Relaxed point defects in MgSiO3 (C2/c)

Each is one defect in a periodic cell, named by the atoms that it adds and removes. Nearby atoms may have rearranged, and its site needn't be the most stable one. Unless it was free, the lattice is the bulk crystal's, which may come from another functional.

F in place of one O atom (FMg16O47Si16, charge -1), loosely relaxed in r2SCAN:
80
Lattice="-8.2872 0 -4.9201 2.2046 0 -9.7413 1.1023 -8.8179 -4.8706" pbc="T T T"
O -4.595 -6.458 -16.412
Mg -5.776 -7.992 -15.805
Si -3.959 -5.22 -15.653
F -2.511 -7.939 -15.646
O -2.375 -5.19 -15.315
O -4.801 -4.95 -14.225
O -0.395 -6.761 -14
O -5.109 -2.368 -13.963
O -5.144 -8.035 -13.863
Mg -6.345 -6.45 -13.402
Mg -1.715 -5.345 -13.416
Mg -6.306 -0.831 -13.369
Si 0.167 -8.038 -13.236
Si -4.503 -3.632 -13.219
Si -3.691 -8.285 -13.112
O -2.911 -3.671 -12.932
O 1.739 -8.024 -12.823
O -2.921 -6.896 -12.794
O 1.448 -4.929 -12.559
O -3.251 -0.567 -12.572
O -0.671 -8.304 -11.808
O -5.347 -3.916 -11.801
O -0.89 -2.076 -11.586
O -5.658 -6.488 -11.522
O -0.944 -5.255 -11.51
O -5.616 -0.778 -11.418
Si 0.632 -5.23 -11.125
Mg -2.131 -3.622 -11.044
Mg -6.88 -2.357 -10.962
Mg -2.248 -6.83 -10.927
Mg 2.458 -2.391 -10.904
Si -4.033 -0.783 -10.932
Si -5.053 -5.215 -10.782
Si -0.358 -0.802 -10.803
O -3.379 -2.223 -10.628
O -3.467 -5.223 -10.452
O 1.211 -6.491 -10.353
O 1.201 -0.799 -10.369
O 0.925 -3.909 -10.12
O -3.816 -8.244 -10.021
O -5.897 -4.915 -9.367
O -1.211 -0.523 -9.391
O -1.488 -6.726 -9.09
O -1.468 -3.619 -9.088
O -6.249 -2.349 -9.076
O -4.034 -0.592 -9.143
O -6.226 -7.983 -9.01
Si 0.101 -3.611 -8.685
Mg -2.757 -2.062 -8.675
Si -4.641 -8.015 -8.601
Mg -2.766 -5.222 -8.552
Si -0.92 -8.015 -8.356
Si -5.622 -3.609 -8.345
O 0.644 -8.007 -7.951
O -4.023 -6.677 -7.986
O -4.034 -3.586 -8.023
O 0.683 -2.344 -7.919
O 0.384 -4.919 -7.669
O -1.753 -8.297 -6.93
O -6.448 -3.899 -6.917
O -2.087 -2.041 -6.735
O -2.035 -5.162 -6.644
O -6.864 -0.803 -6.552
Si -5.252 -0.634 -6.271
Mg -3.235 -6.713 -6.158
Si -0.466 -5.175 -6.246
Mg -3.365 -3.491 -6.102
Mg 1.349 -7.971 -6.021
Si -1.486 -0.8 -5.94
O -4.602 -1.956 -5.597
O 0.096 -6.453 -5.484
O 0.087 -0.824 -5.536
O -0.197 -3.869 -5.233
O -2.308 -0.493 -4.51
O -2.628 -3.583 -4.208
Si -1.061 -3.599 -3.812
Mg -4.001 -1.964 -3.658
Mg 0.789 -6.433 -3.604
Mg 0.773 -0.846 -3.593
O -0.464 -2.349 -3.035

F in place of one O atom (FMg16O47Si16, atomic moments summing to 0.6 μB), loosely relaxed in r2SCAN:
80
Lattice="-8.2872 0 -4.9201 2.2046 0 -9.7413 1.1023 -8.8179 -4.8706" pbc="T T T"
O -4.542 -6.472 -16.454
Mg -5.801 -2.392 -15.877
Mg -1.11 -6.737 -15.797
Si -3.958 -5.203 -15.696
O -2.378 -5.188 -15.321
O -2.682 -8.285 -15.051
O -4.796 -4.929 -14.269
O -5.108 -8.004 -13.978
O -0.402 -6.736 -13.957
O -5.101 -2.352 -14.008
Si -3.526 -8.014 -13.624
Mg -1.671 -5.233 -13.415
Si -4.511 -3.62 -13.254
Si 0.186 -8.014 -13.218
O 1.763 -8.005 -12.86
O -2.932 -6.742 -12.878
O -2.928 -3.608 -12.891
O 1.466 -4.923 -12.574
O -3.261 -0.568 -12.617
O -0.654 -8.298 -11.794
O -5.341 -3.907 -11.824
O -5.673 -6.481 -11.579
O -0.954 -5.2 -11.515
O -0.961 -2.048 -11.543
O -5.658 -0.797 -11.544
Si -4.081 -0.78 -11.184
Si 0.627 -5.199 -11.148
Mg 2.48 -7.968 -10.964
Mg -2.2 -6.777 -11.031
Mg -2.235 -3.549 -10.98
Mg -6.896 -2.392 -11.011
Si -5.061 -5.23 -10.816
Si -0.359 -0.802 -10.76
O -3.478 -5.219 -10.454
O 1.208 -6.473 -10.398
O -3.497 -2.051 -10.418
O 1.22 -0.837 -10.412
O -3.802 -8.212 -10.287
O 0.911 -3.889 -10.139
O -5.892 -4.939 -9.384
O -1.208 -0.52 -9.341
F -6.384 -8.04 -9.156
O -1.52 -6.761 -9.135
O -1.506 -3.592 -9.084
O -6.205 -2.347 -9.143
Si 0.073 -3.61 -8.712
Si -3.71 -8.131 -8.619
Mg -7.454 -6.424 -8.573
Mg -2.78 -1.997 -8.557
Mg 1.897 -6.438 -8.523
Mg -2.759 -5.209 -8.544
Mg 1.927 -0.86 -8.517
Si -0.966 -8.059 -8.36
Si -5.612 -3.613 -8.39
O 0.628 -8.015 -8.008
O -4.032 -3.591 -8.021
O 0.664 -2.349 -7.951
O -4 -6.727 -7.931
O -4.344 -0.522 -7.762
O 0.354 -4.929 -7.711
O -6.446 -3.885 -6.959
O -1.7 -8.259 -6.836
O -2.045 -2.068 -6.703
O -6.764 -0.802 -6.674
O -2.049 -5.193 -6.634
Si -0.469 -5.196 -6.272
Si -5.183 -0.772 -6.326
Mg 1.348 -7.979 -6.114
Mg -3.32 -3.539 -6.12
Si -1.441 -0.81 -5.944
O 0.137 -0.812 -5.584
O 0.117 -6.46 -5.512
O -4.573 -2.016 -5.541
O -0.181 -3.881 -5.267
O -2.242 -0.572 -4.503
O -2.6 -3.604 -4.212
Si -1.019 -3.609 -3.84
Mg -3.845 -2.062 -3.676
Mg 0.811 -0.842 -3.664
O -0.437 -2.343 -3.08

F in place of one O atom (FMg32O95Si32, charge +1), loosely relaxed in r2SCAN:
160
Lattice="7.1849 0 9.7908 9.3895 8.8179 0.0495 -9.3895 8.8179 -0.0495" pbc="T T T"
O 1.308 3.865 0.415
O -3.417 8.309 0.373
O 5.982 8.301 0.429
O 1.288 12.728 0.393
O 0.991 6.463 0.649
O 0.95 0.807 0.694
O -3.702 5.207 0.664
O 5.699 5.253 0.701
O 0.978 9.623 0.694
O -3.8 10.873 0.656
O 5.68 10.888 0.68
O 0.996 15.32 0.658
Si -6.893 9.472 0.938
Si -2.125 5.208 1.033
Si -2.113 14.034 1.031
Si 2.559 9.618 1.06
Mg -0.345 2.415 1.226
Mg 4.525 3.686 1.206
Mg -4.942 6.762 1.188
Mg 4.414 6.828 1.245
Mg -0.276 7.973 1.219
Mg -0.271 11.205 1.218
Mg 4.414 12.38 1.246
Mg 9.071 7.963 1.279
Si 1.583 5.199 1.403
Si -3.14 9.616 1.386
Si 6.26 9.617 1.436
Si 1.577 14.036 1.405
O -1.566 9.638 1.748
F 3.088 1.998 1.76
O 3.17 5.194 1.766
O -1.543 6.48 1.788
O 7.841 9.626 1.802
O 3.148 10.887 1.814
O 3.156 14.045 1.774
O 7.854 6.475 1.851
O -1.838 3.896 2.046
O -6.532 8.332 2.046
O -1.862 12.708 2.032
O 2.846 8.301 2.066
O 0.753 4.917 2.832
O -3.999 9.35 2.816
O 0.735 13.746 2.829
O 5.426 9.329 2.861
O 0.466 2.326 3.055
O 5.116 3.565 3.13
O 5.129 6.746 3.11
O -4.272 6.761 3.062
O 0.429 8.013 3.127
O 0.425 11.163 3.086
O 9.825 8.017 3.176
O 5.129 12.424 3.154
Si 2.009 8.019 3.493
Si -2.684 12.419 3.465
Si 6.707 12.432 3.523
Si 1.997 16.838 3.53
Mg 3.863 5.26 3.682
Mg -0.834 6.437 3.654
Mg 8.556 6.426 3.717
Mg -0.829 9.663 3.654
Mg 8.554 9.664 3.708
Mg 3.864 10.84 3.68
Mg 3.865 14.066 3.684
Mg 3.937 1.997 3.779
Si 1.031 3.598 3.83
Si -3.682 8.024 3.824
Si 1.021 12.43 3.838
Si 5.717 8.016 3.868
O 2.623 3.552 4.17
O 2.598 6.746 4.244
O -2.104 8.022 4.176
O 7.298 8.009 4.232
O -2.105 11.151 4.223
O 2.6 12.422 4.207
O 7.311 11.166 4.27
O 2.602 15.572 4.258
O 6.979 4.914 4.517
O 2.298 9.333 4.501
O 6.994 13.748 4.528
O 11.701 9.348 4.554
O -4.518 8.319 5.248
O 0.203 3.887 5.253
O 4.879 8.301 5.295
O 0.18 12.712 5.265
O -0.119 6.476 5.518
O 4.577 10.889 5.549
O 4.599 2.087 5.597
O 4.573 5.207 5.582
O 9.273 6.476 5.576
O -0.116 9.625 5.562
O 9.277 9.629 5.608
O 4.578 14.039 5.589
Si 1.463 9.623 5.925
Si 6.153 5.203 5.953
Si 10.85 9.627 5.99
Si 6.158 14.031 5.956
Mg 3.309 3.576 6.126
Mg 3.322 6.798 6.109
Mg -1.381 7.973 6.083
Mg 8.005 7.975 6.142
Mg -1.377 11.203 6.09
Mg 8.005 11.204 6.144
Mg 3.318 12.388 6.109
Mg 3.317 15.614 6.123
Si 5.175 0.796 6.325
Si 0.475 5.204 6.265
Si 9.862 5.204 6.326
Si 5.167 9.618 6.299
O 2.054 5.218 6.633
O -2.635 9.617 6.621
O 2.052 14.032 6.643
O 6.744 6.472 6.704
O 6.745 9.625 6.668
O 2.051 10.889 6.687
O 11.445 10.895 6.735
O 6.745 15.302 6.708
O 1.753 8.304 6.933
O 6.447 3.894 6.964
O 11.139 8.31 6.99
O 6.444 12.718 6.966
O 4.327 9.338 7.731
O 9.028 13.743 7.742
O 9.031 4.911 7.758
O 13.722 9.334 7.791
O 4.026 3.608 8.025
O 4.023 6.752 7.982
O -0.666 8.012 7.998
O 8.718 8.012 8.047
O -0.663 11.144 7.969
O 8.717 11.163 8.009
O 4.029 12.434 8.032
O 4.03 15.571 7.981
Si 0.915 7.992 8.336
Si 5.604 3.613 8.388
Si 10.296 8.021 8.417
Si 5.613 12.437 8.392
Mg 2.77 5.245 8.546
Mg -1.957 9.661 8.512
Mg 2.8 10.854 8.527
Mg 2.765 14.092 8.534
Mg 7.457 6.434 8.572
Mg 7.455 9.664 8.576
Mg 12.152 10.845 8.607
Mg 7.459 15.248 8.574
Si 4.615 8.02 8.735
Si 9.314 3.601 8.762
Si 14.002 8.018 8.793
Si 9.312 12.433 8.759
O 6.191 2.34 9.14
O 1.505 6.746 9.119
O 6.191 8.01 9.108
O 1.503 12.402 9.105
O 10.89 12.425 9.128
O 6.193 16.828 9.109
O 10.888 6.751 9.17
O 6.18 11.16 9.151
O 5.901 4.92 9.401
O 1.188 9.313 9.379
O 10.584 9.334 9.424
O 5.907 13.751 9.399

F in place of one O atom (FMg16O47Si16, charge +1), relaxed in HSE06:
80
Lattice="-8.2872 0 -4.9201 2.2046 0 -9.7413 1.1023 -8.8179 -4.8706" pbc="T T T"
O -4.518 -6.48 -16.474
Mg -5.806 -7.967 -15.874
Mg -1.04 -6.817 -15.755
Si -3.942 -5.213 -15.706
O -2.354 -5.264 -15.362
O -2.674 -8.287 -15.029
O -4.766 -4.913 -14.283
O -5.092 -8.006 -13.972
O -5.088 -2.328 -14.009
O -0.38 -6.736 -13.929
Si -3.519 -8.004 -13.6
Mg -6.357 -6.429 -13.445
Mg -1.666 -5.242 -13.41
Si -4.496 -3.604 -13.269
Si 0.193 -8.024 -13.202
O 1.769 -8.021 -12.851
O -2.918 -3.592 -12.903
O -2.923 -6.744 -12.845
O 1.47 -4.921 -12.57
O -3.234 -0.478 -12.569
O -0.65 -8.309 -11.787
O -5.325 -3.906 -11.842
O -5.652 -6.481 -11.574
O -0.958 -2.042 -11.564
O -0.945 -5.196 -11.495
O -5.644 -0.8 -11.535
Si 0.636 -5.195 -11.142
Si -4.083 -0.792 -11.138
Mg -2.185 -6.781 -11
Mg -2.209 -3.535 -11.002
Mg 2.474 -2.388 -10.96
Si -5.052 -5.213 -10.832
Si -0.374 -0.786 -10.794
O 1.219 -6.464 -10.389
O -3.478 -5.23 -10.436
O -3.473 -2.054 -10.405
O 1.203 -0.795 -10.436
O -3.801 -8.331 -10.157
O 0.929 -3.886 -10.135
O -5.873 -4.94 -9.392
O -1.203 -0.493 -9.367
O -6.236 -8.008 -9.108
O -1.593 -6.769 -9.091
O -1.477 -3.563 -9.095
O -6.186 -2.352 -9.143
Si -4.693 -8.16 -8.807
Si 0.097 -3.6 -8.713
Mg -2.655 -5.134 -8.595
Mg -2.754 -1.998 -8.543
Mg 1.89 -0.859 -8.516
Si -0.939 -8.021 -8.359
Si -5.594 -3.619 -8.396
O 0.636 -7.998 -8.006
F -4.099 -6.821 -8.035
O -4.012 -3.624 -8.032
O 0.673 -2.345 -7.941
O 0.342 -4.924 -7.714
O -4.331 -0.507 -7.734
O -6.418 -3.9 -6.966
O -1.787 -8.283 -6.926
O -2.063 -5.251 -6.668
O -2.057 -2.068 -6.675
O -6.751 -0.804 -6.669
Si -0.48 -5.212 -6.285
Si -5.172 -0.825 -6.332
Mg 1.343 -7.965 -6.11
Mg -3.315 -3.571 -6.121
Mg 1.376 -2.388 -6.079
Si -1.465 -0.806 -5.915
O -4.578 -2.07 -5.554
O 0.11 -0.81 -5.553
O 0.096 -6.478 -5.524
O -0.201 -3.908 -5.275
O -2.313 -0.514 -4.493
O -2.598 -3.62 -4.216
Si -1.021 -3.616 -3.842
Mg -3.821 -2.046 -3.7
Mg 0.823 -0.851 -3.657
Mg 0.768 -6.406 -3.647
O -0.435 -2.349 -3.091

F in place of one O atom (FMg16O47Si16, charge -1), relaxed in HSE06:
80
Lattice="-8.2872 0 -4.9201 2.2046 0 -9.7413 1.1023 -8.8179 -4.8706" pbc="T T T"
O -4.518 -6.457 -16.461
Mg -5.789 -7.974 -15.879
Mg -5.759 -2.394 -15.902
Mg -1.036 -6.797 -15.702
Si -3.951 -5.193 -15.671
O -2.366 -5.228 -15.31
O -2.648 -8.214 -15.064
O -4.787 -4.933 -14.259
O -5.058 -2.341 -14.079
O -5.067 -8.006 -13.986
O -0.378 -6.716 -13.89
Si -3.492 -8.022 -13.629
Mg -6.333 -0.884 -13.463
Mg -6.281 -6.362 -13.421
Mg -1.705 -5.209 -13.378
Si 0.204 -8.023 -13.204
Si -4.572 -3.599 -13.202
O -2.95 -3.586 -12.911
O 1.768 -8.009 -12.844
O -2.904 -6.783 -12.831
O -3.237 -0.283 -12.698
O 1.457 -4.909 -12.548
O -5.419 -3.787 -11.875
O -0.633 -8.331 -11.792
O -5.682 -6.511 -11.572
O -0.986 -2.051 -11.589
O -5.616 -0.739 -11.557
O -0.953 -5.213 -11.485
Si -4.024 -0.667 -11.278
Si 0.625 -5.196 -11.125
Mg -6.695 -2.478 -11.074
Mg -2.168 -6.822 -10.985
Mg -2.319 -3.537 -11.006
Si -0.37 -0.811 -10.817
O -3.433 -1.925 -10.491
O 1.203 -0.844 -10.461
O 1.23 -6.459 -10.374
O -3.436 -5.217 -10.397
Si -4.933 -5.89 -10.294
O -3.659 -8.43 -10.242
O 0.907 -3.886 -10.126
O -1.192 -0.471 -9.391
O -5.963 -4.99 -9.271
O -6.312 -8.126 -9.14
O -1.54 -6.787 -9.094
O -1.499 -3.547 -9.102
O -6.17 -2.372 -9.139
Si -4.701 -7.806 -9.023
Si 0.078 -3.573 -8.708
Mg -2.807 -1.991 -8.579
Mg -7.432 -0.87 -8.617
Mg -2.625 -5.173 -8.548
Si -0.898 -8.049 -8.371
Si -5.61 -3.645 -8.382
O 0.678 -8.016 -8.03
O -4.017 -3.637 -8.045
O 0.647 -2.301 -7.963
F -3.902 -6.724 -7.751
O -4.306 -0.563 -7.811
O 0.31 -4.899 -7.713
O -1.724 -8.302 -6.937
O -6.422 -3.874 -6.927
O -2.051 -2.076 -6.704
O -6.714 -0.825 -6.722
O -2.045 -5.214 -6.621
Si -5.134 -0.865 -6.371
Si -0.459 -5.193 -6.264
Mg 1.323 -8.009 -6.128
Mg -3.3 -3.585 -6.115
Si -1.427 -0.836 -5.932
O -4.57 -2.141 -5.617
O 0.147 -0.836 -5.579
O 0.085 -6.488 -5.53
O -0.198 -3.911 -5.241
O -2.265 -0.538 -4.509
O -2.608 -3.597 -4.199
Si -1.033 -3.609 -3.829
Mg 0.794 -6.445 -3.653
Mg -3.952 -1.988 -3.713
O -0.424 -2.346 -3.089

F in place of one O atom (FMg16O47Si16, atomic moments summing to 0.5 μB), loosely relaxed in HSE06:
80
Lattice="-8.2872 0 -4.9201 2.2046 0 -9.7413 1.1023 -8.8179 -4.8706" pbc="T T T"
O -4.507 -6.477 -16.469
Mg -5.784 -7.98 -15.882
Mg -5.781 -2.404 -15.872
Mg -1.017 -6.807 -15.71
Si -3.931 -5.218 -15.686
O -2.355 -5.231 -15.305
O -2.655 -8.247 -15.052
O -4.772 -4.951 -14.263
O -5.079 -8.021 -13.983
O -5.1 -2.386 -13.987
O -0.365 -6.732 -13.896
Si -3.502 -8.03 -13.622
Mg -6.34 -6.442 -13.452
Mg -1.669 -5.241 -13.383
Mg -6.355 -0.872 -13.445
Si 0.203 -8.034 -13.193
Si -4.506 -3.65 -13.23
O -2.922 -3.604 -12.893
O 1.774 -8.03 -12.844
O -2.916 -6.778 -12.842
O -3.234 -0.306 -12.67
O 1.468 -4.923 -12.56
O -0.641 -8.325 -11.783
O -5.318 -3.962 -11.802
O -5.659 -6.506 -11.594
O -0.96 -2.044 -11.584
O -0.948 -5.218 -11.482
O -5.621 -0.785 -11.549
Si -4.031 -0.704 -11.249
Si 0.633 -5.209 -11.138
Mg -2.228 -6.823 -10.976
Mg -2.216 -3.533 -11
Mg -6.85 -2.392 -11.007
Si -5.036 -5.296 -10.769
Si -0.364 -0.803 -10.799
O -3.435 -1.977 -10.494
O 1.229 -6.477 -10.392
O -3.448 -5.199 -10.438
O 1.209 -0.839 -10.438
O -3.7 -8.379 -10.25
O 0.92 -3.901 -10.128
O -5.906 -4.934 -9.375
O -1.193 -0.494 -9.371
O -6.295 -8.103 -9.144
O -1.565 -6.78 -9.087
O -1.487 -3.565 -9.089
O -6.178 -2.356 -9.138
Si -4.691 -7.873 -8.955
Si 0.089 -3.602 -8.707
Mg -2.682 -5.18 -8.557
Mg -2.788 -1.991 -8.575
Mg -7.452 -0.864 -8.582
Si -0.922 -8.037 -8.358
Si -5.601 -3.625 -8.385
O 0.657 -8.017 -8.015
O -4.015 -3.619 -8.042
O 0.681 -2.351 -7.936
O -4.32 -0.563 -7.795
F -3.942 -6.673 -7.747
O 0.346 -4.921 -7.708
O -1.737 -8.292 -6.914
O -6.416 -3.904 -6.948
O -2.056 -2.072 -6.692
O -6.73 -0.836 -6.688
O -2.04 -5.212 -6.63
Si -5.145 -0.854 -6.357
Si -0.461 -5.197 -6.269
Mg 1.345 -7.994 -6.115
Mg -3.302 -3.58 -6.114
Si -1.454 -0.824 -5.918
O -4.582 -2.122 -5.586
O 0.124 -0.83 -5.56
O 0.105 -6.478 -5.527
O -0.183 -3.901 -5.254
O -2.29 -0.534 -4.49
O -2.595 -3.604 -4.2
Si -1.02 -3.615 -3.829
Mg 0.814 -6.452 -3.663
Mg -3.883 -1.998 -3.714
O -0.419 -2.356 -3.076
